Relaxed structures: Fm-3m Al(100) on P63/mmc Ti2GaN(10-11)

15 cells of Al(100) on 3 of Ti2GaN(10-11), with [01-2] along [1-210]; the film is strained by +1.1% and +0.9% in the plane and −1.0% along its normal. The learned potential PET-MAD placed the film on the substrate, for up to three pairs of terminations. DFT then relaxed up to 6 Å on each side of the interface, with the rest of the substrate held and the rest of the film rigid, and the same atoms of each slab alone.

The slab of P63/mmc Ti2GaN(10-11) alone (30 Ga, 30 N and 60 Ti atoms), relaxed in r2SCAN+rVV10:
120
Lattice="-8.9791 0 0 -4.4896 -13.4946 0 0 0 25.6" pbc="T T F"
N -10.473 -9.09 6.733
N -7.48 -9.09 6.733
N -4.487 -9.09 6.733
Ga -8.971 -5.486 6.927
Ga -5.978 -5.486 6.927
Ga -2.985 -5.486 6.927
Ti -7.476 -3.247 7.315
Ti -4.483 -3.247 7.315
Ti -1.49 -3.247 7.315
Ti -11.969 -9.9 7.516
Ti -8.976 -9.9 7.516
Ti -5.983 -9.9 7.516
N -8.977 -1.96 7.71
N -5.984 -1.96 7.71
N -2.991 -1.96 7.71
Ti -10.474 -7.567 7.918
Ti -7.481 -7.567 7.918
Ti -4.488 -7.567 7.918
Ti -7.48 -0.736 8.422
Ti -4.487 -0.736 8.422
Ti -1.494 -0.736 8.422
Ga -10.468 -11.935 8.78
Ga -7.475 -11.935 8.78
Ga -4.482 -11.935 8.78
N -8.979 -8.502 9.02
N -5.986 -8.502 9.02
N -2.993 -8.502 9.02
Ga -10.469 -5.077 9.327
Ga -7.476 -5.077 9.327
Ga -4.483 -5.077 9.327
Ti -8.977 -2.793 9.713
Ti -5.984 -2.793 9.713
Ti -2.991 -2.793 9.713
Ti -10.475 -9.45 10.133
Ti -7.482 -9.45 10.133
Ti -4.489 -9.45 10.133
N -7.48 -1.478 10.327
N -4.487 -1.478 10.327
N -1.494 -1.478 10.327
Ti -8.979 -7.037 10.505
Ti -5.986 -7.037 10.505
Ti -2.993 -7.037 10.505
Ti -8.977 -0.193 10.957
Ti -5.984 -0.193 10.957
Ti -2.991 -0.193 10.957
Ga -11.969 -11.418 11.303
Ga -8.976 -11.418 11.303
Ga -5.983 -11.418 11.303
N -10.476 -7.994 11.583
N -7.483 -7.994 11.583
N -4.49 -7.994 11.583
Ga -8.975 -4.583 11.776
Ga -5.982 -4.583 11.776
Ga -2.989 -4.583 11.776
Ti -7.483 -2.299 12.225
Ti -4.489 -2.299 12.225
Ti -1.496 -2.299 12.225
Ti -8.979 -8.963 12.649
Ti -5.986 -8.963 12.649
Ti -2.993 -8.963 12.649
N -8.979 -0.996 12.851
N -5.986 -0.996 12.851
N -2.993 -0.996 12.851
Ti -10.476 -6.523 13.052
Ti -7.483 -6.523 13.052
Ti -4.489 -6.523 13.052
Ti -11.971 -13.189 13.489
Ti -8.977 -13.189 13.489
Ti -5.984 -13.189 13.489
Ga -10.472 -10.905 13.909
Ga -7.479 -10.905 13.909
Ga -4.486 -10.905 13.909
N -8.979 -7.49 14.111
N -5.986 -7.49 14.111
N -2.993 -7.49 14.111
Ga -7.481 -4.079 14.37
Ga -4.488 -4.079 14.37
Ga -1.495 -4.079 14.37
Ti -8.98 -1.797 14.759
Ti -5.987 -1.797 14.759
Ti -2.994 -1.797 14.759
Ti -10.477 -8.449 15.192
Ti -7.484 -8.449 15.192
Ti -4.491 -8.449 15.192
N -7.482 -0.508 15.395
N -4.489 -0.508 15.395
N -1.496 -0.508 15.395
Ti -8.98 -6.043 15.599
Ti -5.987 -6.043 15.599
Ti -2.994 -6.043 15.599
Ti -10.474 -12.684 16.017
Ti -7.481 -12.684 16.017
Ti -4.488 -12.684 16.017
Ga -11.973 -10.392 16.404
Ga -8.98 -10.392 16.404
Ga -5.987 -10.392 16.404
N -10.477 -6.992 16.67
N -7.484 -6.992 16.67
N -4.491 -6.992 16.67
Ga -8.979 -3.577 16.886
Ga -5.986 -3.577 16.886
Ga -2.993 -3.577 16.886
Ti -7.48 -1.266 17.299
Ti -4.487 -1.266 17.299
Ti -1.494 -1.266 17.299
Ti -8.98 -7.93 17.73
Ti -5.987 -7.93 17.73
Ti -2.994 -7.93 17.73
N -8.978 -0.064 18.026
N -5.985 -0.064 18.026
N -2.992 -0.064 18.026
Ti -10.478 -5.548 18.079
Ti -7.485 -5.548 18.079
Ti -4.492 -5.548 18.079
Ti -11.972 -12.252 18.425
Ti -8.979 -12.252 18.425
Ti -5.986 -12.252 18.425
Ga -10.476 -9.998 18.82
Ga -7.483 -9.998 18.82
Ga -4.49 -9.998 18.82

The strained slab of Fm-3m Al(100) alone (90 Al atoms), relaxed in r2SCAN+rVV10:
90
Lattice="-8.9791 0 0 -4.4896 -13.4946 0 0 0 23.04" pbc="T T F"
Al -11.227 -12.833 6.563
Al -4.942 -11.933 6.563
Al -7.636 -11.034 6.563
Al -10.329 -10.134 6.563
Al -4.044 -9.234 6.563
Al -6.738 -8.335 6.564
Al -9.431 -7.435 6.563
Al -3.146 -6.535 6.563
Al -5.84 -5.636 6.563
Al -8.534 -4.736 6.563
Al -2.248 -3.836 6.563
Al -4.942 -2.937 6.563
Al -7.636 -2.037 6.563
Al -1.35 -1.137 6.563
Al -4.044 -0.238 6.563
Al -6.737 -12.833 8.545
Al -9.431 -11.933 8.545
Al -12.125 -11.033 8.545
Al -5.839 -10.134 8.545
Al -8.533 -9.234 8.545
Al -11.227 -8.335 8.545
Al -4.941 -7.435 8.545
Al -7.635 -6.535 8.545
Al -10.329 -5.636 8.545
Al -4.044 -4.736 8.545
Al -6.737 -3.836 8.545
Al -9.431 -2.937 8.545
Al -3.146 -2.037 8.546
Al -5.84 -1.137 8.545
Al -8.533 -0.238 8.545
Al -11.227 -12.832 10.536
Al -4.942 -11.933 10.536
Al -7.635 -11.033 10.536
Al -10.329 -10.133 10.536
Al -4.044 -9.234 10.536
Al -6.738 -8.334 10.536
Al -9.431 -7.435 10.536
Al -3.146 -6.535 10.536
Al -5.84 -5.635 10.536
Al -8.533 -4.736 10.536
Al -2.248 -3.836 10.536
Al -4.942 -2.936 10.536
Al -7.635 -2.037 10.536
Al -1.35 -1.137 10.536
Al -4.044 -0.237 10.536
Al -6.738 -12.832 12.522
Al -9.431 -11.932 12.522
Al -12.125 -11.033 12.522
Al -5.84 -10.133 12.522
Al -8.534 -9.234 12.522
Al -11.227 -8.334 12.522
Al -4.942 -7.434 12.522
Al -7.636 -6.535 12.522
Al -10.329 -5.635 12.522
Al -4.044 -4.735 12.522
Al -6.738 -3.836 12.522
Al -9.431 -2.936 12.522
Al -3.146 -2.036 12.522
Al -5.84 -1.137 12.522
Al -8.534 -0.237 12.522
Al -11.228 -12.832 14.519
Al -4.943 -11.932 14.519
Al -7.636 -11.033 14.519
Al -10.33 -10.133 14.519
Al -4.045 -9.233 14.519
Al -6.738 -8.334 14.519
Al -9.432 -7.434 14.519
Al -3.147 -6.535 14.519
Al -5.84 -5.635 14.519
Al -8.534 -4.735 14.519
Al -2.249 -3.836 14.519
Al -4.943 -2.936 14.519
Al -7.636 -2.036 14.519
Al -1.351 -1.137 14.519
Al -4.045 -0.237 14.519
Al -6.739 -12.834 16.533
Al -9.432 -11.934 16.533
Al -12.126 -11.035 16.533
Al -5.841 -10.135 16.533
Al -8.534 -9.236 16.533
Al -11.228 -8.336 16.533
Al -4.943 -7.436 16.533
Al -7.636 -6.537 16.533
Al -10.33 -5.637 16.533
Al -4.045 -4.737 16.533
Al -6.739 -3.838 16.533
Al -9.432 -2.938 16.533
Al -3.147 -2.038 16.533
Al -5.841 -1.139 16.533
Al -8.534 -0.239 16.533

The interface (90 Al, 30 Ga, 30 N and 60 Ti atoms), relaxed in r2SCAN+rVV10:
210
Lattice="-8.9791 0 0 -4.4896 -13.4946 0 0 0 38.4" pbc="T T F"
Ga -10.468 -6.011 7.363
Ga -7.475 -6.011 7.363
Ga -4.482 -6.011 7.363
Ti -8.974 -3.773 7.826
Ti -5.981 -3.773 7.826
Ti -2.988 -3.773 7.826
Ti -10.476 -10.403 8.135
Ti -7.483 -10.403 8.135
Ti -4.49 -10.403 8.135
N -7.481 -2.479 8.22
N -4.488 -2.479 8.22
N -1.495 -2.479 8.22
Ti -8.978 -8.031 8.486
Ti -5.985 -8.031 8.486
Ti -2.992 -8.031 8.486
Ti -8.978 -1.246 8.927
Ti -5.985 -1.246 8.927
Ti -2.992 -1.246 8.927
Ga -11.97 -12.435 9.224
Ga -8.977 -12.435 9.224
Ga -5.984 -12.435 9.224
N -10.475 -8.97 9.556
N -7.482 -8.97 9.556
N -4.489 -8.97 9.556
Ga -8.972 -5.586 9.816
Ga -5.979 -5.586 9.816
Ga -2.986 -5.586 9.816
Ti -7.482 -3.296 10.225
Ti -4.489 -3.296 10.225
Ti -1.496 -3.296 10.225
Ti -11.97 -9.934 10.607
Ti -8.977 -9.934 10.607
Ti -5.984 -9.934 10.607
N -8.977 -1.985 10.834
N -5.984 -1.985 10.834
N -2.991 -1.985 10.834
Ti -10.476 -7.538 11.029
Ti -7.483 -7.538 11.029
Ti -4.49 -7.538 11.029
Ti -7.48 -0.696 11.459
Ti -4.487 -0.696 11.459
Ti -1.494 -0.696 11.459
Ga -10.471 -11.914 11.786
Ga -7.478 -11.914 11.786
Ga -4.485 -11.914 11.786
N -8.979 -8.495 12.102
N -5.986 -8.495 12.102
N -2.993 -8.495 12.102
Ga -10.472 -5.083 12.282
Ga -7.479 -5.083 12.282
Ga -4.486 -5.083 12.282
Ti -8.979 -2.797 12.735
Ti -5.986 -2.797 12.735
Ti -2.993 -2.797 12.735
Ti -10.476 -9.461 13.159
Ti -7.483 -9.461 13.159
Ti -4.49 -9.461 13.159
N -7.483 -1.494 13.361
N -4.49 -1.494 13.361
N -1.496 -1.494 13.361
Ti -8.979 -7.021 13.562
Ti -5.986 -7.021 13.562
Ti -2.993 -7.021 13.562
Ti -8.979 -0.191 13.986
Ti -5.986 -0.191 13.986
Ti -2.993 -0.191 13.986
Ga -11.971 -11.411 14.385
Ga -8.978 -11.41 14.391
Ga -5.983 -11.411 14.39
N -10.474 -7.976 14.628
N -7.483 -7.977 14.628
N -4.49 -7.976 14.626
Ga -8.976 -4.574 14.847
Ga -5.984 -4.574 14.847
Ga -2.99 -4.574 14.849
Ti -7.482 -2.308 15.279
Ti -4.49 -2.307 15.278
Ti -1.498 -2.309 15.28
Ti -8.979 -8.95 15.684
Ti -5.986 -8.947 15.68
Ti -2.991 -8.945 15.677
N -8.978 -1.02 15.909
N -5.985 -1.016 15.909
N -2.994 -1.018 15.91
Ti -10.471 -6.504 16.11
Ti -7.481 -6.507 16.111
Ti -4.49 -6.502 16.107
Ti -11.974 -13.208 16.494
Ti -8.979 -13.204 16.5
Ti -5.985 -13.212 16.498
Ga -10.494 -10.929 16.864
Ga -7.477 -10.932 16.863
Ga -4.488 -10.925 16.875
N -8.975 -7.486 17.165
N -5.983 -7.487 17.157
N -2.989 -7.482 17.155
Ga -7.479 -4.068 17.458
Ga -4.503 -4.064 17.461
Ga -1.493 -4.066 17.466
Ti -8.977 -1.78 17.867
Ti -5.98 -1.765 17.868
Ti -2.998 -1.768 17.871
Ti -10.473 -8.416 18.209
Ti -7.474 -8.432 18.209
Ti -4.482 -8.428 18.188
N -7.483 -0.486 18.399
N -4.489 -0.475 18.417
N -1.5 -0.491 18.415
Ti -2.995 -6.057 18.648
Ti -8.97 -6.065 18.671
Ti -5.996 -6.073 18.658
Ti -10.474 -12.674 19.03
Ti -7.479 -12.684 19.032
Ti -4.495 -12.692 19.012
Ga -8.992 -10.37 19.235
Ga -11.973 -10.351 19.313
Ga -5.98 -10.406 19.292
N -7.489 -7.089 19.726
N -4.5 -7.057 19.724
N -10.499 -7.035 19.719
Al -2.976 -3.559 20.047
Al -8.853 -3.615 20.098
Al -5.959 -3.579 20.064
Al -1.496 -1.293 20.318
Al -7.462 -1.233 20.308
Al -4.517 -1.158 20.373
Al -4.799 -8.572 20.87
Al -7.788 -8.624 20.97
Al -10.736 -8.447 21.004
Al -10.353 -5.615 21.021
Al -4.378 -5.625 20.973
Al -7.359 -5.787 21.091
Al -12.026 -12.184 21.217
Al -6.038 -12.301 21.316
Al -9.021 -11.961 21.304
Al -4.486 -2.817 22.639
Al -1.791 -3.416 22.729
Al -9.77 -9.885 23.048
Al -8.999 -7.089 23.027
Al -7.117 -1.703 23
Al -0.828 -0.843 23.047
Al -3.564 -0.166 23.044
Al -7.173 -10.719 23.105
Al -3.476 -8.993 23.096
Al -6.253 -8.007 23.082
Al -2.779 -6.239 23.148
Al -8.186 -4.309 23.055
Al -5.544 -5.33 23.221
Al -10.674 -12.556 23.341
Al -4.471 -11.59 23.301
Al -8.098 -8.911 25.04
Al -9.91 -5.28 25.02
Al -3.599 -4.386 24.998
Al -6.317 -3.496 25.046
Al -2.669 -1.786 25.016
Al -12.579 -13.466 25.107
Al -6.312 -12.569 25.085
Al -8.908 -11.637 25.12
Al -11.614 -10.715 25.12
Al -5.408 -9.794 25.078
Al -10.747 -8.008 25.058
Al -4.5 -7.129 25.088
Al -7.254 -6.22 25.086
Al -8.995 -2.614 25.053
Al -5.347 -0.912 25.068
Al -8.081 -13.428 27.047
Al -10.774 -12.528 27.047
Al -4.489 -11.629 27.047
Al -7.183 -10.729 27.047
Al -9.876 -9.83 27.047
Al -3.591 -8.93 27.047
Al -6.285 -8.03 27.047
Al -8.978 -7.131 27.047
Al -2.693 -6.231 27.047
Al -5.387 -5.331 27.047
Al -8.081 -4.432 27.047
Al -1.795 -3.532 27.047
Al -4.489 -2.632 27.047
Al -7.182 -1.733 27.047
Al -0.897 -0.833 27.047
Al -12.571 -13.428 29.044
Al -6.285 -12.528 29.044
Al -8.979 -11.629 29.044
Al -11.673 -10.729 29.044
Al -5.387 -9.829 29.044
Al -8.081 -8.93 29.044
Al -10.775 -8.03 29.044
Al -4.489 -7.131 29.044
Al -7.183 -6.231 29.044
Al -9.877 -5.331 29.044
Al -3.592 -4.432 29.044
Al -6.285 -3.532 29.044
Al -8.979 -2.632 29.044
Al -2.694 -1.733 29.044
Al -5.387 -0.833 29.044
Al -8.081 -13.43 31.058
Al -10.775 -12.53 31.058
Al -4.489 -11.631 31.058
Al -7.183 -10.731 31.058
Al -9.877 -9.832 31.058
Al -3.592 -8.932 31.058
Al -6.285 -8.032 31.058
Al -8.979 -7.133 31.058
Al -2.694 -6.233 31.058
Al -5.387 -5.333 31.058
Al -8.081 -4.434 31.058
Al -1.796 -3.534 31.058
Al -4.489 -2.634 31.058
Al -7.183 -1.735 31.058
Al -0.898 -0.835 31.058

The slab of P63/mmc Ti2GaN(10-11) alone (30 Ga, 30 N and 60 Ti atoms), relaxed in r2SCAN+rVV10:
120
Lattice="-8.9791 0 0 -4.4896 -13.4946 0 0 0 25.6" pbc="T T F"
Ga -10.468 -6.011 6.74
Ga -7.475 -6.011 6.74
Ga -4.482 -6.011 6.74
Ti -8.974 -3.773 7.203
Ti -5.981 -3.773 7.203
Ti -2.988 -3.773 7.203
Ti -10.476 -10.403 7.512
Ti -7.483 -10.403 7.512
Ti -4.49 -10.403 7.512
N -7.481 -2.479 7.597
N -4.488 -2.479 7.597
N -1.495 -2.479 7.597
Ti -8.978 -8.031 7.863
Ti -5.985 -8.031 7.863
Ti -2.992 -8.031 7.863
Ti -8.978 -1.246 8.303
Ti -5.985 -1.246 8.303
Ti -2.992 -1.246 8.303
Ga -11.97 -12.435 8.601
Ga -8.977 -12.435 8.601
Ga -5.984 -12.435 8.601
N -10.475 -8.97 8.933
N -7.482 -8.97 8.933
N -4.489 -8.97 8.933
Ga -8.972 -5.586 9.193
Ga -5.979 -5.586 9.193
Ga -2.986 -5.586 9.193
Ti -7.482 -3.296 9.601
Ti -4.489 -3.296 9.601
Ti -1.496 -3.296 9.601
Ti -11.97 -9.934 9.983
Ti -8.977 -9.934 9.983
Ti -5.984 -9.934 9.983
N -8.977 -1.985 10.211
N -5.984 -1.985 10.211
N -2.991 -1.985 10.211
Ti -10.476 -7.538 10.405
Ti -7.483 -7.538 10.405
Ti -4.49 -7.538 10.405
Ti -7.48 -0.696 10.835
Ti -4.487 -0.696 10.835
Ti -1.494 -0.696 10.835
Ga -10.471 -11.914 11.163
Ga -7.478 -11.914 11.163
Ga -4.485 -11.914 11.163
N -8.979 -8.495 11.479
N -5.986 -8.495 11.479
N -2.993 -8.495 11.479
Ga -10.472 -5.083 11.658
Ga -7.479 -5.083 11.658
Ga -4.486 -5.083 11.658
Ti -8.979 -2.797 12.112
Ti -5.986 -2.797 12.112
Ti -2.993 -2.797 12.112
Ti -10.476 -9.461 12.536
Ti -7.483 -9.461 12.536
Ti -4.49 -9.461 12.536
N -7.483 -1.494 12.737
N -4.49 -1.494 12.737
N -1.496 -1.494 12.737
Ti -8.979 -7.021 12.939
Ti -5.986 -7.021 12.939
Ti -2.993 -7.021 12.939
Ti -8.979 -0.191 13.363
Ti -5.986 -0.191 13.363
Ti -2.993 -0.191 13.363
Ga -11.971 -11.407 13.781
Ga -8.978 -11.407 13.781
Ga -5.985 -11.407 13.781
N -10.476 -7.996 14.011
N -7.483 -7.996 14.011
N -4.49 -7.996 14.011
Ga -8.98 -4.57 14.262
Ga -5.987 -4.57 14.262
Ga -2.994 -4.57 14.262
Ti -7.484 -2.291 14.641
Ti -4.491 -2.291 14.641
Ti -1.498 -2.291 14.641
Ti -8.981 -8.955 15.084
Ti -5.988 -8.955 15.084
Ti -2.995 -8.955 15.084
N -8.98 -1.001 15.268
N -5.987 -1.001 15.268
N -2.994 -1.001 15.268
Ti -10.476 -6.539 15.469
Ti -7.483 -6.54 15.469
Ti -4.49 -6.539 15.469
Ti -11.972 -13.178 15.892
Ti -8.978 -13.178 15.892
Ti -5.985 -13.178 15.892
Ga -10.477 -10.896 16.273
Ga -7.484 -10.896 16.273
Ga -4.491 -10.896 16.273
N -8.98 -7.498 16.585
N -5.987 -7.498 16.585
N -2.994 -7.498 16.585
Ga -7.482 -4.049 16.752
Ga -4.489 -4.049 16.752
Ga -1.496 -4.049 16.752
Ti -8.98 -1.779 17.168
Ti -5.987 -1.779 17.168
Ti -2.994 -1.779 17.168
Ti -10.477 -8.394 17.72
Ti -7.484 -8.394 17.72
Ti -4.491 -8.394 17.72
N -7.484 -0.582 17.888
N -4.49 -0.582 17.888
N -1.498 -0.582 17.888
Ti -8.981 -6.039 18.041
Ti -5.988 -6.039 18.041
Ti -2.995 -6.039 18.041
Ti -10.478 -12.771 18.291
Ti -7.485 -12.771 18.291
Ti -4.492 -12.771 18.291
Ga -11.974 -10.539 18.66
Ga -8.981 -10.539 18.66
Ga -5.988 -10.539 18.66
N -10.476 -6.848 18.864
N -7.483 -6.848 18.864
N -4.49 -6.848 18.864
